Relaxed structures from a DFT study of these cases:
- the reaction Hf* + 4 Cl* → Hf vacancy + HfCl4(g) at a top Hf atom (originally bonded to 4 O and 3 Cl) on chlorinated monoclinic HfO2(-111), with 9.2 Cl per nm²
- the reaction Hf* + 4 Cl* + 4 CH4(g) → Hf vacancy + Hf(CH3)4(g) + 4 HCl(g) at a top Hf atom (originally bonded to 4 O and 3 Cl) on chlorinated monoclinic HfO2(-111), with 9.2 Cl per nm²
- a top Hf atom (originally bonded to 4 O and 3 Cl) carrying 4 CH3 (the surface has 4 Cl fewer) on chlorinated monoclinic HfO2(-111), with 9.2 Cl per nm²
- a top Hf atom (originally bonded to 4 O and 3 Cl) carrying 3 CH3 (the surface has 3 Cl fewer) on chlorinated monoclinic HfO2(-111), with 9.2 Cl per nm²
- the reaction Hf(CH3)3* + Cl* + CH4(g) → Hf(CH3)4* + HCl(g) at a top Hf atom (originally bonded to 4 O and 3 Cl) on chlorinated monoclinic HfO2(-111), with 9.2 Cl per nm²
- the reaction Hf(CH3)4* → Hf vacancy + Hf(CH3)4(g) at a top Hf atom (originally bonded to 4 O and 3 Cl) on chlorinated monoclinic HfO2(-111), with 9.2 Cl per nm²

They can include metastable forms and reference structures, such as a clean host or a free molecule. Learned potentials proposed many of the starting structures, and made any amorphous part.

A slab (C4Cl20H12Hf36O60), relaxed in r2SCAN+rVV10 with the first 42 atoms held:
132
Lattice="11.8704 0 0 -4.9449 11.0328 0 0 0 30" pbc="T T F"
Cl 4.511 2.11 6
Cl -1.092 5.788 6.001
Cl 5.171 9.465 6
Cl -0.351 2.509 6.469
Cl 5.913 6.187 6.468
Cl 0.31 9.863 6.469
Cl 7.944 3.608 6.684
Cl 2.34 7.286 6.684
Cl -3.265 10.963 6.684
Cl 7.888 0.628 6.99
Cl 2.283 4.305 6.99
Cl -3.322 7.982 6.99
O 10.39 0.469 8.192
Hf 9.594 2.335 8.177
O 4.785 4.146 8.191
Hf 3.989 6.012 8.177
O -0.821 7.824 8.192
Hf -1.616 9.69 8.177
Hf 3.752 2.41 8.281
Hf -1.853 6.087 8.281
Hf 4.413 9.765 8.281
O 4.139 0.48 8.472
O -1.466 4.158 8.473
O 4.799 7.835 8.473
Hf 6.124 0.074 8.667
Hf 0.519 3.752 8.666
Hf 6.784 7.429 8.666
O 1.78 2.051 8.759
O 8.045 5.729 8.76
O 2.44 9.406 8.759
Hf 0.452 0.42 8.874
Hf 6.717 4.098 8.874
Hf 1.112 7.775 8.874
O 5.896 2.092 9.122
O 0.29 5.77 9.121
O 6.556 9.447 9.121
O -0.585 2.196 9.509
O 5.681 5.873 9.509
O 0.076 9.551 9.509
O 8.383 2.891 9.671
O 2.777 6.569 9.671
O -2.828 10.246 9.671
O 3.753 2.938 10.393
O -1.839 6.597 10.382
O 4.429 10.275 10.366
O 6.617 0.195 10.737
O 7.294 7.547 10.735
O 1.01 3.868 10.754
O 0.229 0.289 10.987
O 6.492 3.966 10.991
O 0.88 7.646 10.982
Hf 6.135 9.352 11.219
Hf 5.421 2.055 11.282
Hf -0.152 5.706 11.281
O 4.862 7.768 11.419
O 4.193 0.412 11.451
O -1.417 4.074 11.46
Hf -0.279 2.312 11.636
Hf 0.374 9.66 11.63
Hf 8.522 3.481 11.681
Hf 5.984 6.01 11.678
Hf 2.925 7.167 11.679
Hf -2.68 10.845 11.669
O -1.545 9.046 11.842
Hf 8.378 0.057 11.91
O 9.668 1.66 11.86
O 4.07 5.38 11.861
Hf 2.815 3.772 11.992
Hf -2.782 7.399 11.969
O 1.763 1.844 12.294
O 8.026 5.487 12.283
O 2.411 9.18 12.269
O 7.219 1.905 12.514
O 1.645 5.617 12.49
O -3.979 9.265 12.489
O 5.141 10.126 12.824
O 4.514 2.872 12.893
O -1.125 6.498 12.871
O 0.546 10.25 13.65
O -0.159 2.862 13.672
O 6.106 6.573 13.678
O -2.342 10.955 13.749
O 8.861 3.494 13.782
O 3.293 7.336 13.767
O -3.232 7.376 14.132
O 3.068 11.002 14.057
O 2.413 3.727 14.152
O 0.236 0.122 14.354
Hf 1.573 1.717 14.403
Hf 7.715 5.421 14.433
O 0.828 7.453 14.444
Hf 2.223 9.017 14.417
Hf 7.74 1.978 14.548
Hf -3.515 9.393 14.531
O 6.493 3.726 14.593
Hf 2.189 5.796 14.606
Hf 5.228 10.611 14.716
Hf -1.137 7.026 14.946
O -1.525 8.975 14.86
Hf 4.506 3.395 14.999
O 4.153 5.342 14.999
O 9.686 1.472 15.059
O 3.482 1.647 15.135
O -2.198 5.281 15.122
Hf -0.702 10.792 15.133
Hf -1.403 3.405 15.17
O 4.085 9.071 15.388
Hf 4.922 7.145 15.488
Cl 0.336 5.037 16.143
C 6.67 9.1 16.112
Cl 6.028 1.431 16.252
C 6.912 5.917 16.507
Cl 0.331 2.094 16.621
H 7.649 5.09 16.576
C 2.561 6.857 16.641
H 7.639 8.855 16.595
Cl 0.998 9.538 16.611
H 6.066 8.393 16.736
H 6.438 10.033 16.674
H 1.515 7.089 16.826
Cl -2.561 10.659 16.859
Cl 8.714 3.114 16.992
H 6.123 5.462 17.112
H 7.399 6.673 17.119
H 3.048 7.696 17.123
H 2.805 5.981 17.252
Cl -1.687 7.31 17.315
Cl 3.977 3.621 17.384
C 5.036 7.412 17.862
H 4.44 8.261 18.22
H 4.571 6.506 18.264
H 6.007 7.487 18.359

A slab (C4Cl20H12Hf36O60), relaxed in r2SCAN+rVV10 with the first 42 atoms held:
132
Lattice="11.8704 0 0 -4.9449 11.0328 0 0 0 30" pbc="T T F"
Cl 4.511 2.11 6
Cl -1.092 5.788 6.001
Cl 5.171 9.465 6
Cl -0.351 2.509 6.469
Cl 5.913 6.187 6.468
Cl 0.31 9.863 6.469
Cl 7.944 3.608 6.684
Cl 2.34 7.286 6.684
Cl -3.265 10.963 6.684
Cl 7.888 0.628 6.99
Cl 2.283 4.305 6.99
Cl -3.322 7.982 6.99
O 10.39 0.469 8.192
Hf 9.594 2.335 8.177
O 4.785 4.146 8.191
Hf 3.989 6.012 8.177
O -0.821 7.824 8.192
Hf -1.616 9.69 8.177
Hf 3.752 2.41 8.281
Hf -1.853 6.087 8.281
Hf 4.413 9.765 8.281
O 4.139 0.48 8.472
O -1.466 4.158 8.473
O 4.799 7.835 8.473
Hf 6.124 0.074 8.667
Hf 0.519 3.752 8.666
Hf 6.784 7.429 8.666
O 1.78 2.051 8.759
O 8.045 5.729 8.76
O 2.44 9.406 8.759
Hf 0.452 0.42 8.874
Hf 6.717 4.098 8.874
Hf 1.112 7.775 8.874
O 5.896 2.092 9.122
O 0.29 5.77 9.121
O 6.556 9.447 9.121
O -0.585 2.196 9.509
O 5.681 5.873 9.509
O 0.076 9.551 9.509
O 8.383 2.891 9.671
O 2.777 6.569 9.671
O -2.828 10.246 9.671
O 3.753 2.938 10.393
O -1.839 6.597 10.382
O 4.429 10.275 10.366
O 6.617 0.195 10.737
O 7.294 7.547 10.735
O 1.01 3.868 10.754
O 0.229 0.289 10.987
O 6.492 3.966 10.991
O 0.88 7.646 10.982
Hf 6.135 9.352 11.219
Hf 5.421 2.055 11.282
Hf -0.152 5.706 11.281
O 4.862 7.768 11.419
O 4.193 0.411 11.451
O -1.417 4.074 11.461
Hf -0.279 2.312 11.636
Hf 0.374 9.66 11.629
Hf 8.522 3.48 11.68
Hf 5.984 6.009 11.678
Hf 2.925 7.167 11.679
Hf -2.68 10.845 11.669
O -1.546 9.046 11.843
Hf 8.378 0.057 11.91
O 9.668 1.66 11.86
O 4.069 5.38 11.862
Hf 2.815 3.771 11.992
Hf -2.782 7.399 11.969
O 1.763 1.844 12.294
O 8.026 5.486 12.283
O 2.411 9.18 12.269
O 7.219 1.905 12.514
O 1.645 5.617 12.491
O -3.979 9.265 12.49
O 5.141 10.125 12.824
O 4.514 2.871 12.893
O -1.125 6.498 12.871
O -0.159 2.862 13.672
O 6.106 6.573 13.678
O 0.546 10.25 13.65
O -2.342 10.955 13.749
O 8.861 3.493 13.782
O 3.293 7.337 13.766
O -3.232 7.376 14.132
O 3.068 11.002 14.058
O 2.412 3.727 14.152
O 0.236 0.122 14.355
Hf 1.573 1.717 14.403
Hf 7.715 5.421 14.434
O 0.829 7.453 14.445
Hf 2.224 9.018 14.417
Hf 7.74 1.978 14.548
Hf -3.515 9.393 14.531
O 6.493 3.726 14.593
Hf 2.189 5.796 14.605
Hf 5.227 10.611 14.716
Hf -1.137 7.025 14.946
O -1.525 8.975 14.86
Hf 4.506 3.395 14.998
O 4.153 5.342 14.998
O 9.686 1.471 15.059
O 3.482 1.647 15.135
O -2.198 5.281 15.123
Hf -0.702 10.792 15.132
Hf -1.403 3.405 15.17
O 4.085 9.071 15.388
Hf 4.921 7.144 15.489
Cl 0.336 5.038 16.142
C 6.67 9.1 16.112
Cl 6.028 1.431 16.252
C 6.912 5.916 16.508
Cl 0.33 2.094 16.621
H 7.649 5.089 16.576
C 2.564 6.859 16.642
H 7.64 8.857 16.595
Cl 0.998 9.538 16.611
H 6.069 8.393 16.737
H 6.437 10.033 16.673
H 1.517 7.087 16.819
Cl -2.56 10.66 16.86
Cl 8.714 3.113 16.992
H 6.124 5.461 17.113
H 7.4 6.672 17.119
H 3.045 7.7 17.126
H 2.807 5.984 17.253
Cl -1.687 7.309 17.315
Cl 3.977 3.622 17.383
C 5.036 7.411 17.863
H 4.442 8.261 18.22
H 4.569 6.506 18.264
H 6.007 7.484 18.36

A slab (C4Cl20H12Hf36O60), relaxed in r2SCAN+rVV10 with the first 42 atoms held:
132
Lattice="11.8704 0 0 -4.9449 11.0328 0 0 0 30" pbc="T T F"
Cl 4.511 2.11 6
Cl -1.092 5.788 6.001
Cl 5.171 9.465 6
Cl -0.351 2.509 6.469
Cl 5.913 6.187 6.468
Cl 0.31 9.863 6.469
Cl 7.944 3.608 6.684
Cl 2.34 7.286 6.684
Cl -3.265 10.963 6.684
Cl 7.888 0.628 6.99
Cl 2.283 4.305 6.99
Cl -3.322 7.982 6.99
O 10.39 0.469 8.192
Hf 9.594 2.335 8.177
O 4.785 4.146 8.191
Hf 3.989 6.012 8.177
O -0.821 7.824 8.192
Hf -1.616 9.69 8.177
Hf 3.752 2.41 8.281
Hf -1.853 6.087 8.281
Hf 4.413 9.765 8.281
O 4.139 0.48 8.472
O -1.466 4.158 8.473
O 4.799 7.835 8.473
Hf 6.124 0.074 8.667
Hf 0.519 3.752 8.666
Hf 6.784 7.429 8.666
O 1.78 2.051 8.759
O 8.045 5.729 8.76
O 2.44 9.406 8.759
Hf 0.452 0.42 8.874
Hf 6.717 4.098 8.874
Hf 1.112 7.775 8.874
O 5.896 2.092 9.122
O 0.29 5.77 9.121
O 6.556 9.447 9.121
O -0.585 2.196 9.509
O 5.681 5.873 9.509
O 0.076 9.551 9.509
O 8.383 2.891 9.671
O 2.777 6.569 9.671
O -2.828 10.246 9.671
O 3.766 2.917 10.373
O -1.843 6.623 10.369
O 4.416 10.273 10.397
O 6.638 0.181 10.747
O 1.005 3.865 10.729
O 7.275 7.56 10.75
O 0.228 0.294 10.982
O 6.488 3.949 10.993
O 0.891 7.661 10.984
Hf 5.471 2.013 11.236
Hf -0.169 5.717 11.276
Hf 6.097 9.381 11.274
O 4.205 0.414 11.441
O -1.421 4.085 11.445
O 4.854 7.757 11.458
Hf -0.289 2.308 11.618
Hf 8.521 3.479 11.679
Hf 5.984 6.003 11.662
Hf 2.916 7.147 11.691
Hf 0.391 9.666 11.652
Hf -2.673 10.852 11.659
O 9.666 1.681 11.83
Hf 2.771 3.772 11.917
O 4.066 5.345 11.853
O -1.535 9.063 11.855
Hf 8.432 0.043 12.002
Hf -2.791 7.426 11.954
O 8.023 5.509 12.246
O 1.763 1.842 12.267
O 2.429 9.154 12.335
O 7.233 1.877 12.544
O 1.614 5.604 12.466
O -3.966 9.298 12.492
O 4.509 2.833 12.834
O -1.134 6.513 12.859
O 5.157 10.175 12.892
O -0.093 2.931 13.627
O 6.063 6.47 13.697
O 0.536 10.284 13.66
O 8.839 3.559 13.762
O 3.297 7.183 13.775
O -2.325 11.022 13.763
O 2.453 3.746 14.062
O -3.241 7.388 14.104
O 3.047 10.988 14.191
O 0.236 0.128 14.44
Hf 1.552 1.729 14.388
Hf 7.755 5.416 14.397
O 0.82 7.457 14.424
Hf 2.261 8.98 14.45
O 6.502 3.728 14.505
Hf -3.522 9.414 14.534
Hf 7.772 1.981 14.592
Hf 2.158 5.775 14.627
Hf 4.524 3.355 14.742
O 9.753 1.568 14.777
Hf -1.136 7.063 14.93
O -1.526 9.012 14.865
Hf 5.223 10.643 14.977
Hf -1.375 3.442 15.101
O -2.171 5.314 15.113
Hf -0.711 10.831 15.147
O 4.175 8.907 15.204
O 3.434 1.741 15.254
O 4.073 5.187 15.36
Hf 4.963 7.042 15.476
C 6.834 8.931 16.14
Cl 0.332 5.054 16.169
Cl 5.909 1.663 16.316
H 7.693 4.986 16.518
C 6.949 5.806 16.499
H 7.787 8.494 16.511
Cl 0.34 2.135 16.591
C 2.442 6.939 16.648
Cl 1.047 9.684 16.594
H 6.147 8.287 16.735
H 6.749 9.826 16.777
Cl 8.751 3.073 16.901
H 1.416 7.217 16.879
Cl -2.525 10.66 16.898
H 6.166 5.327 17.089
H 7.432 6.534 17.146
H 3.011 7.77 17.056
H 2.683 6.098 17.302
Cl -1.631 7.334 17.312
Cl 4.53 10.965 17.299
C 5.024 7.269 17.827
H 4.519 6.373 18.206
H 4.454 8.13 18.186
H 5.985 7.301 18.345

A slab (C4Cl20H12Hf36O60), relaxed in r2SCAN+rVV10 with the first 42 atoms held:
132
Lattice="11.8704 0 0 -4.9449 11.0328 0 0 0 30" pbc="T T F"
Cl 4.511 2.11 6
Cl -1.092 5.788 6.001
Cl 5.171 9.465 6
Cl -0.351 2.509 6.469
Cl 5.913 6.187 6.468
Cl 0.31 9.863 6.469
Cl 7.944 3.608 6.684
Cl 2.34 7.286 6.684
Cl -3.265 10.963 6.684
Cl 7.888 0.628 6.99
Cl 2.283 4.305 6.99
Cl -3.322 7.982 6.99
O 10.39 0.469 8.192
Hf 9.594 2.335 8.177
O 4.785 4.146 8.191
Hf 3.989 6.012 8.177
O -0.821 7.824 8.192
Hf -1.616 9.69 8.177
Hf 3.752 2.41 8.281
Hf -1.853 6.087 8.281
Hf 4.413 9.765 8.281
O 4.139 0.48 8.472
O -1.466 4.158 8.473
O 4.799 7.835 8.473
Hf 6.124 0.074 8.667
Hf 0.519 3.752 8.666
Hf 6.784 7.429 8.666
O 1.78 2.051 8.759
O 8.045 5.729 8.76
O 2.44 9.406 8.759
Hf 0.452 0.42 8.874
Hf 6.717 4.098 8.874
Hf 1.112 7.775 8.874
O 5.896 2.092 9.122
O 0.29 5.77 9.121
O 6.556 9.447 9.121
O -0.585 2.196 9.509
O 5.681 5.873 9.509
O 0.076 9.551 9.509
O 8.383 2.891 9.671
O 2.777 6.569 9.671
O -2.828 10.246 9.671
O 3.767 2.915 10.368
O -1.844 6.626 10.372
O 4.417 10.27 10.396
O 6.641 0.18 10.746
O 1.003 3.867 10.727
O 7.274 7.558 10.754
O 0.228 0.295 10.979
O 6.489 3.95 10.995
O 0.891 7.661 10.986
Hf 5.476 2.013 11.233
Hf -0.172 5.718 11.278
Hf 6.099 9.381 11.271
O 4.21 0.413 11.434
O -1.423 4.086 11.441
O 4.854 7.758 11.465
Hf -0.29 2.309 11.617
Hf 8.52 3.48 11.681
Hf 5.982 6.005 11.675
Hf 2.916 7.147 11.691
Hf 0.392 9.666 11.655
Hf -2.668 10.858 11.652
O 9.666 1.682 11.827
O 4.063 5.345 11.849
Hf 2.77 3.772 11.908
O -1.534 9.063 11.862
Hf 8.435 0.042 12.001
Hf -2.791 7.423 11.959
O 1.763 1.843 12.258
O 8.021 5.51 12.257
O 2.433 9.153 12.335
O 7.237 1.873 12.541
O 1.608 5.604 12.468
O -3.961 9.304 12.483
O 4.502 2.828 12.824
O -1.136 6.51 12.867
O 5.166 10.181 12.889
O -0.091 2.944 13.624
O 6.047 6.451 13.716
O 0.54 10.279 13.663
O 2.639 0.003 13.758
O 8.845 3.56 13.765
O 3.277 7.173 13.776
O 2.45 3.745 14.047
O -3.243 7.394 14.113
O 3.052 10.984 14.19
O 0.251 0.149 14.43
Hf 1.562 1.744 14.381
Hf 7.745 5.408 14.407
O 0.813 7.456 14.445
Hf 2.267 8.978 14.449
O 6.504 3.709 14.48
Hf -3.503 9.44 14.508
Hf 7.783 1.972 14.589
Hf 2.137 5.768 14.621
Hf 4.53 3.347 14.731
O 9.766 1.564 14.77
Hf -1.151 7.066 14.945
O -1.522 9.022 14.885
Hf 5.247 10.636 14.972
Hf -1.374 3.443 15.103
O -2.187 5.314 15.136
O 4.189 8.897 15.19
Hf -0.7 10.836 15.158
O 3.443 1.745 15.253
O 4.042 5.157 15.367
Hf 4.9 7.005 15.518
H 6.819 7.799 16.046
C 6.842 8.897 16.041
Cl 0.325 5.065 16.186
Cl 5.921 1.667 16.318
H 7.526 4.785 16.488
C 6.915 5.706 16.519
Cl 0.361 2.147 16.583
Cl 1.07 9.686 16.597
C 2.483 6.939 16.659
H 7.751 8.992 16.673
H 6.122 9.258 16.781
Cl 8.782 3.046 16.915
H 1.447 7.206 16.851
Cl -2.478 10.702 16.939
H 6.079 5.333 17.113
H 3.019 7.778 17.095
H 7.499 6.344 17.184
H 2.709 6.098 17.32
Cl -1.639 7.342 17.324
Cl 4.578 10.971 17.302
C 5.067 7.332 17.795
H 4.54 8.24 18.106
H 6.075 7.411 18.204
H 4.585 6.503 18.328

A slab (C4Cl20H12Hf36O60), relaxed in r2SCAN+rVV10 with the first 42 atoms held:
132
Lattice="11.8704 0 0 -4.9449 11.0328 0 0 0 30" pbc="T T F"
Cl 4.511 2.11 6
Cl -1.092 5.788 6.001
Cl 5.171 9.465 6
Cl -0.351 2.509 6.469
Cl 5.913 6.187 6.468
Cl 0.31 9.863 6.469
Cl 7.944 3.608 6.684
Cl 2.34 7.286 6.684
Cl -3.265 10.963 6.684
Cl 7.888 0.628 6.99
Cl 2.283 4.305 6.99
Cl -3.322 7.982 6.99
O 10.39 0.469 8.192
Hf 9.594 2.335 8.177
O 4.785 4.146 8.191
Hf 3.989 6.012 8.177
O -0.821 7.824 8.192
Hf -1.616 9.69 8.177
Hf 3.752 2.41 8.281
Hf -1.853 6.087 8.281
Hf 4.413 9.765 8.281
O 4.139 0.48 8.472
O -1.466 4.158 8.473
O 4.799 7.835 8.473
Hf 6.124 0.074 8.667
Hf 0.519 3.752 8.666
Hf 6.784 7.429 8.666
O 1.78 2.051 8.759
O 8.045 5.729 8.76
O 2.44 9.406 8.759
Hf 0.452 0.42 8.874
Hf 6.717 4.098 8.874
Hf 1.112 7.775 8.874
O 5.896 2.092 9.122
O 0.29 5.77 9.121
O 6.556 9.447 9.121
O -0.585 2.196 9.509
O 5.681 5.873 9.509
O 0.076 9.551 9.509
O 8.383 2.891 9.671
O 2.777 6.569 9.671
O -2.828 10.246 9.671
O 3.77 2.909 10.369
O -1.869 6.606 10.393
O 4.441 10.28 10.415
O 6.638 0.197 10.747
O 1.001 3.859 10.732
O 7.277 7.548 10.767
O 0.232 0.284 10.998
O 6.492 3.965 10.968
O 0.886 7.655 10.997
Hf 5.473 2 11.234
Hf -0.201 5.717 11.279
Hf 6.096 9.382 11.321
O 4.841 7.75 11.415
O 4.207 0.416 11.476
O -1.42 4.081 11.48
Hf 5.962 5.975 11.544
Hf -0.274 2.299 11.63
Hf 0.403 9.67 11.647
Hf 8.526 3.453 11.677
Hf 2.907 7.184 11.723
Hf -2.68 10.835 11.688
O 9.671 1.683 11.846
O 4.049 5.362 11.832
O -1.54 9.06 11.823
Hf 2.781 3.762 11.918
Hf 8.433 0.053 12.019
Hf -2.771 7.457 12.007
O 1.762 1.834 12.301
O 7.96 5.503 12.322
O 2.443 9.2 12.294
O 7.236 1.949 12.516
O 1.573 5.581 12.472
O -3.949 9.293 12.557
O 4.52 2.853 12.815
O -1.124 6.533 12.895
O 5.151 10.126 12.95
O -0.175 2.767 13.65
O 0.505 10.121 13.646
O 8.876 3.593 13.786
O 3.045 7.245 13.779
O -2.331 11.015 13.797
O 2.521 3.754 14.034
Cl 5.772 6.669 13.976
O 8.022 0.017 14.141
O -3.213 7.338 14.146
Hf 1.492 1.691 14.431
Hf 7.872 5.351 14.381
Hf 1.887 5.713 14.532
Hf 2.207 9.026 14.461
O 0.222 0.078 14.647
O 6.472 3.903 14.649
Hf 7.641 2.015 14.654
Hf -3.434 9.38 14.665
Hf 4.544 3.185 14.755
O 0.872 7.51 14.9
O -1.474 8.967 14.935
O 0.057 5.105 15.009
O 5.714 1.488 15.053
O 9.705 1.599 15.086
Hf -1.337 3.544 15.149
Hf -1.112 6.955 15.08
Hf 5.119 10.685 15.079
Hf -0.664 10.928 15.142
O 3.299 1.75 15.416
O -2.374 5.299 15.495
O 3.801 9.16 15.699
Cl 3.771 5.131 16.231
Cl 6.725 8.544 16.196
Cl 0.507 2.657 16.637
Cl 1.03 10.003 16.692
Cl 8.195 3.038 16.917
Cl -2.607 10.575 16.881
H 11.3 0.416 17.033
H 1.746 7.062 17.226
C 10.334 0.007 17.367
Cl -1.19 7.176 17.457
H 9.783 0.862 17.762
Hf 3.898 9.03 17.818
C 2.392 7.406 18.039
H 5.733 10.447 18.229
H 2.867 6.524 18.481
H 5.586 6.949 18.608
H 7.695 0.39 18.839
H 1.687 7.785 18.791
C 5.373 7.939 19.027
H 6.334 8.412 19.243
C 3.04 10.454 19.258
H 2.168 10.043 19.775
H 4.862 7.77 19.986
H 3.808 10.651 20.018

A slab (C4Cl20H12Hf36O60), relaxed in r2SCAN+rVV10 with the first 42 atoms held:
132
Lattice="11.8704 0 0 -4.9449 11.0328 0 0 0 30" pbc="T T F"
Cl 4.511 2.11 6
Cl -1.092 5.788 6.001
Cl 5.171 9.465 6
Cl -0.351 2.509 6.469
Cl 5.913 6.187 6.468
Cl 0.31 9.863 6.469
Cl 7.944 3.608 6.684
Cl 2.34 7.286 6.684
Cl -3.265 10.963 6.684
Cl 7.888 0.628 6.99
Cl 2.283 4.305 6.99
Cl -3.322 7.982 6.99
O 10.39 0.469 8.192
Hf 9.594 2.335 8.177
O 4.785 4.146 8.191
Hf 3.989 6.012 8.177
O -0.821 7.824 8.192
Hf -1.616 9.69 8.177
Hf 3.752 2.41 8.281
Hf -1.853 6.087 8.281
Hf 4.413 9.765 8.281
O 4.139 0.48 8.472
O -1.466 4.158 8.473
O 4.799 7.835 8.473
Hf 6.124 0.074 8.667
Hf 0.519 3.752 8.666
Hf 6.784 7.429 8.666
O 1.78 2.051 8.759
O 8.045 5.729 8.76
O 2.44 9.406 8.759
Hf 0.452 0.42 8.874
Hf 6.717 4.098 8.874
Hf 1.112 7.775 8.874
O 5.896 2.092 9.122
O 0.29 5.77 9.121
O 6.556 9.447 9.121
O -0.585 2.196 9.509
O 5.681 5.873 9.509
O 0.076 9.551 9.509
O 8.383 2.891 9.671
O 2.777 6.569 9.671
O -2.828 10.246 9.671
O 3.77 2.909 10.369
O -1.869 6.606 10.394
O 4.441 10.28 10.415
O 6.638 0.197 10.747
O 1.001 3.859 10.732
O 7.277 7.548 10.767
O 0.232 0.284 10.998
O 6.492 3.965 10.968
O 0.886 7.655 10.997
Hf 5.473 2 11.234
Hf -0.201 5.717 11.279
Hf 6.096 9.382 11.321
O 4.841 7.75 11.415
O 4.207 0.416 11.476
O -1.42 4.081 11.48
Hf 5.962 5.975 11.544
Hf -0.274 2.299 11.63
Hf 0.403 9.67 11.647
Hf 8.526 3.453 11.677
Hf 2.907 7.184 11.723
Hf -2.68 10.835 11.688
O 9.671 1.683 11.846
O 4.049 5.362 11.832
O -1.54 9.06 11.823
Hf 2.781 3.762 11.918
Hf 8.433 0.053 12.019
Hf -2.771 7.457 12.007
O 1.762 1.834 12.301
O 7.961 5.503 12.322
O 2.443 9.2 12.294
O 7.236 1.949 12.516
O 1.573 5.581 12.472
O -3.949 9.293 12.557
O 4.52 2.853 12.815
O -1.124 6.533 12.895
O 5.152 10.126 12.95
O -0.175 2.767 13.65
O 0.504 10.121 13.646
O 8.876 3.593 13.786
O 3.045 7.245 13.779
O -2.331 11.015 13.797
O 2.521 3.754 14.034
Cl 5.772 6.669 13.976
O 8.022 0.017 14.141
O -3.213 7.338 14.146
Hf 1.492 1.691 14.431
Hf 7.872 5.351 14.381
Hf 1.887 5.713 14.532
Hf 2.207 9.026 14.461
O 0.222 0.078 14.647
O 6.472 3.903 14.648
Hf 7.642 2.016 14.654
Hf -3.434 9.38 14.665
Hf 4.544 3.185 14.755
O 0.872 7.51 14.9
O -1.474 8.967 14.935
O 0.057 5.105 15.009
O 5.714 1.488 15.052
O 9.705 1.599 15.087
Hf -1.337 3.544 15.149
Hf -1.112 6.955 15.08
Hf 5.119 10.685 15.079
Hf -0.664 10.928 15.142
O 3.299 1.75 15.416
O -2.374 5.299 15.495
O 3.802 9.16 15.699
Cl 3.771 5.131 16.231
Cl 6.726 8.544 16.196
Cl 0.507 2.657 16.637
Cl 1.031 10.003 16.692
Cl 8.194 3.039 16.917
Cl -2.607 10.575 16.881
H 11.3 0.416 17.033
H 1.747 7.062 17.223
C 10.335 0.006 17.367
Cl -1.19 7.175 17.457
H 9.783 0.861 17.763
Hf 3.899 9.03 17.818
C 2.392 7.406 18.037
H 5.735 10.447 18.229
H 2.866 6.525 18.48
H 5.585 6.946 18.606
H 7.693 0.388 18.84
H 1.685 7.785 18.788
C 5.373 7.936 19.026
H 6.335 8.409 19.241
C 3.042 10.453 19.259
H 2.173 10.041 19.779
H 4.863 7.769 19.985
H 3.812 10.652 20.017
